Relaxed structures: Na2LiRhH6

In Na2LiRhH6, a fraction x of the Na atoms was replaced by Ag. Every composition used one cell of 10 atoms with 2 of these sites, and the atoms and the lattice relaxed.

Na2LiRhH6 (P-3m1), relaxed in LDA (our DFT code):
{"group": "P-3m1", "cell": {"a": 5.066, "c": 4.879}, "sites": [["H", "6i", 0.1518, 0.3037, 0.7008], ["Li", "1a", 0, 0, 0], ["Na", "2d", "1/3", "2/3", 0.3475], ["Rh", "1b", 0, 0, 0.5]]}

Na2LiRhH6 (P-3m1), relaxed in OFR2 (VASP):
{"group": "P-3m1", "cell": {"a": 5.136, "c": 4.935}, "sites": [["H", "6i", 0.1502, 0.3005, 0.7003], ["Li", "1a", 0, 0, 0], ["Na", "2d", "1/3", "2/3", 0.3542], ["Rh", "1b", 0, 0, 0.5]]}

Na2LiRhH6 (P-3m1), relaxed in optB88-vdW (CP2K):
{"group": "P-3m1", "cell": {"a": 5.203, "c": 4.973}, "sites": [["H", "6i", 0.1508, 0.3016, 0.7011], ["Li", "1a", 0, 0, 0], ["Na", "2d", "1/3", "2/3", 0.3457], ["Rh", "1b", 0, 0, 0.5]]}

NaAgLiRhH6 (P3m1), unstable to distortion according to a learned potential, relaxed in PBEsol (VASP):
{"group": "P3m1", "cell": {"a": 5.088, "c": 5.059}, "sites": [["Ag", "1b", "1/3", "2/3", 0.4725], ["H", "3d", 0.151, 0.3019, 0.688], ["H", "3d", 0.2982, 0.1491, 0.2874], ["Li", "1a", 0, 0, 0.9893], ["Na", "1c", "2/3", "1/3", 0.6313], ["Rh", "1a", 0, 0, 0.4808]]}

NaAgLiRhH6 (P3m1), unstable to distortion according to a learned potential, relaxed in LDA (our DFT code):
{"group": "P3m1", "cell": {"a": 5.01, "c": 4.985}, "sites": [["Ag", "1b", "1/3", "2/3", 0.4676], ["H", "3d", 0.1525, 0.3049, 0.6903], ["H", "3d", 0.3025, 0.1513, 0.2859], ["Li", "1a", 0, 0, 0.9893], ["Na", "1c", "2/3", "1/3", 0.6338], ["Rh", "1a", 0, 0, 0.4808]]}

NaAgLiRhH6 (P3m1), unstable to distortion according to a learned potential, relaxed in r2SCAN+D3(BJ)-ATM (our DFT code):
{"group": "P3m1", "cell": {"a": 5.088, "c": 4.986}, "sites": [["Ag", "1b", "1/3", "2/3", 0.4533], ["H", "3d", 0.1506, 0.3013, 0.6907], ["H", "3d", 0.299, 0.1495, 0.2872], ["Li", "1a", 0, 0, 0.9901], ["Na", "1c", "2/3", "1/3", 0.64], ["Rh", "1a", 0, 0, 0.4829]]}

NaAgLiRhH6 (P3m1), unstable to distortion according to a learned potential, relaxed in OFR2 (VASP):
{"group": "P3m1", "cell": {"a": 5.097, "c": 5.023}, "sites": [["Ag", "1b", "1/3", "2/3", 0.4727], ["H", "3d", 0.1504, 0.3008, 0.691], ["H", "3d", 0.2974, 0.1487, 0.286], ["Li", "1a", 0, 0, 0.9887], ["Na", "1c", "2/3", "1/3", 0.626], ["Rh", "1a", 0, 0, 0.4816]]}

Ag2LiRhH6 (P-3m1), unstable to distortion according to a learned potential, relaxed in PBEsol (VASP):
{"group": "P-3m1", "cell": {"a": 5.079, "c": 5.251}, "sites": [["Ag", "2d", "1/3", "2/3", 0.5447], ["H", "6i", 0.144, 0.2881, 0.7082], ["Li", "1a", 0, 0, 0], ["Rh", "1b", 0, 0, 0.5]]}

Ag2LiRhH6 (P-3m1), unstable to distortion according to a learned potential, relaxed in LDA (our DFT code):
{"group": "P-3m1", "cell": {"a": 5.021, "c": 5.183}, "sites": [["Ag", "2d", "1/3", "2/3", 0.5457], ["H", "6i", 0.1448, 0.2896, 0.7112], ["Li", "1a", 0, 0, 0], ["Rh", "1b", 0, 0, 0.5]]}

Ag2LiRhH6 (P-3m1), unstable to distortion according to a learned potential, relaxed in r2SCAN+D3(BJ)-ATM (our DFT code):
{"group": "P-3m1", "cell": {"a": 5.138, "c": 5.157}, "sites": [["Ag", "2d", "1/3", "2/3", 0.5487], ["H", "6i", 0.1429, 0.2857, 0.7097], ["Li", "1a", 0, 0, 0], ["Rh", "1b", 0, 0, 0.5]]}

Ag2LiRhH6 (P-3m1), unstable to distortion according to a learned potential, relaxed in optB88-vdW (CP2K):
{"group": "P-3m1", "cell": {"a": 5.223, "c": 5.244}, "sites": [["Ag", "2d", "1/3", "2/3", 0.5501], ["H", "6i", 0.142, 0.284, 0.7104], ["Li", "1a", 0, 0, 0], ["Rh", "1b", 0, 0, 0.5]]}
